Relaxed structures: Fm-3m Cu(100) on I4/mmm SnF4(001)

5 cells of Cu(100) on 2 of SnF4(001), with [031] along [110]; the film is strained by +1.8% and +1.8% in the plane and −2.7% along its normal. The learned potential PET-MAD placed the film on the substrate, for up to three pairs of terminations. DFT then relaxed up to 6 Å on each side of the interface, with the rest of the substrate held and the rest of the film rigid, and the same atoms of each slab alone.

The interface (Cu35F40Sn10), relaxed in r2SCAN+rVV10:
85
Lattice="4.0647 4.0647 0 -4.0647 4.0647 0 0 0 44.8" pbc="T T F"
F -0.011 4.065 6.749
F 4.053 4.065 6.749
F -0.002 2.03 8.612
F -2.037 4.061 8.612
Sn -0.004 4.061 8.627
F 2.028 4.061 8.612
Sn 4.061 4.061 8.627
F -0.002 6.095 8.612
F -0.004 4.067 10.517
F 4.061 4.067 10.517
F -2.034 2.034 10.65
F 2.03 2.034 10.65
Sn -2.032 2.032 12.541
F 0 2.032 12.541
Sn 2.032 2.032 12.541
F -2.032 4.065 12.541
F 2.032 4.065 12.541
F 0 6.097 12.541
F 0 0 14.444
F -2.032 2.032 14.441
F 2.032 2.032 14.441
F 0 4.065 14.444
Sn 0 0 16.344
F 0 2.032 16.344
F -2.032 4.065 16.344
Sn 0 4.065 16.344
F 2.032 4.065 16.344
F 0 6.097 16.344
F 0 0 18.244
F -2.032 2.032 18.247
F 2.032 2.032 18.247
F 0 4.065 18.244
Sn -2.032 2.032 20.147
F 0 2.032 20.147
Sn 2.032 2.032 20.147
F -2.032 4.065 20.147
F 2.032 4.065 20.147
F 0 6.097 20.147
F -0.007 0.025 21.992
F 0.007 4.044 21.993
F 2.023 2.025 22.056
F 2.023 6.091 22.056
Sn -0.023 4.059 23.898
Sn 4.042 4.059 23.895
F -0.002 6.091 24.025
F -0.028 2.026 24.121
F -2.056 4.071 24.051
F 2.01 4.054 24.102
F -0.074 4.113 25.875
F -0.011 8.051 25.872
Cu -3.319 3.412 27.82
Cu -0.115 5.053 27.823
Cu 1.528 1.807 27.902
Cu -0.914 2.574 27.878
Cu 2.333 4.227 27.874
Cu -0.099 0.964 29.547
Cu 0.707 3.425 29.545
Cu -1.726 4.222 29.537
Cu 1.511 5.856 29.523
Cu -0.896 6.662 29.532
Cu 1.525 1.788 31.278
Cu -0.917 2.598 31.276
Cu -3.353 3.412 31.278
Cu 2.337 4.226 31.273
Cu -0.103 5.038 31.276
Cu -0.103 0.973 33.009
Cu 0.71 3.412 33.009
Cu -1.729 4.225 33.009
Cu 1.523 5.851 33.009
Cu -0.916 6.664 33.009
Cu 1.523 1.786 34.712
Cu -0.916 2.599 34.712
Cu -3.355 3.412 34.712
Cu 2.336 4.225 34.712
Cu -0.103 5.038 34.712
Cu -0.105 0.971 36.447
Cu 0.708 3.41 36.447
Cu -1.731 4.223 36.447
Cu 1.521 5.849 36.447
Cu -0.918 6.662 36.447
Cu 1.522 1.783 38.118
Cu -0.917 2.596 38.118
Cu -3.356 3.409 38.118
Cu 2.335 4.222 38.118
Cu -0.104 5.035 38.118

The strained slab of Fm-3m Cu(100) alone (Cu35), relaxed in r2SCAN+rVV10:
35
Lattice="4.0647 4.0647 0 -4.0647 4.0647 0 0 0 24" pbc="T T F"
Cu 1.496 1.775 6.86
Cu -0.942 2.587 6.86
Cu -3.381 3.4 6.86
Cu 2.309 4.214 6.86
Cu -0.13 5.026 6.86
Cu -0.13 0.962 8.538
Cu 0.683 3.401 8.538
Cu -1.755 4.214 8.538
Cu 1.496 5.839 8.538
Cu -0.942 6.652 8.538
Cu 1.497 1.775 10.272
Cu -0.942 2.588 10.272
Cu -3.381 3.401 10.272
Cu 2.309 4.214 10.272
Cu -0.129 5.027 10.272
Cu -0.129 0.962 12.001
Cu 0.684 3.401 12.001
Cu -1.755 4.214 12.001
Cu 1.497 5.84 12.001
Cu -0.942 6.653 12.001
Cu 1.496 1.775 13.704
Cu -0.942 2.588 13.704
Cu -3.381 3.401 13.704
Cu 2.309 4.214 13.704
Cu -0.13 5.027 13.704
Cu -0.131 0.96 15.439
Cu 0.682 3.399 15.439
Cu -1.757 4.212 15.439
Cu 1.495 5.838 15.439
Cu -0.944 6.651 15.439
Cu 1.495 1.772 17.109
Cu -0.943 2.585 17.109
Cu -3.382 3.398 17.109
Cu 2.308 4.211 17.109
Cu -0.131 5.024 17.109
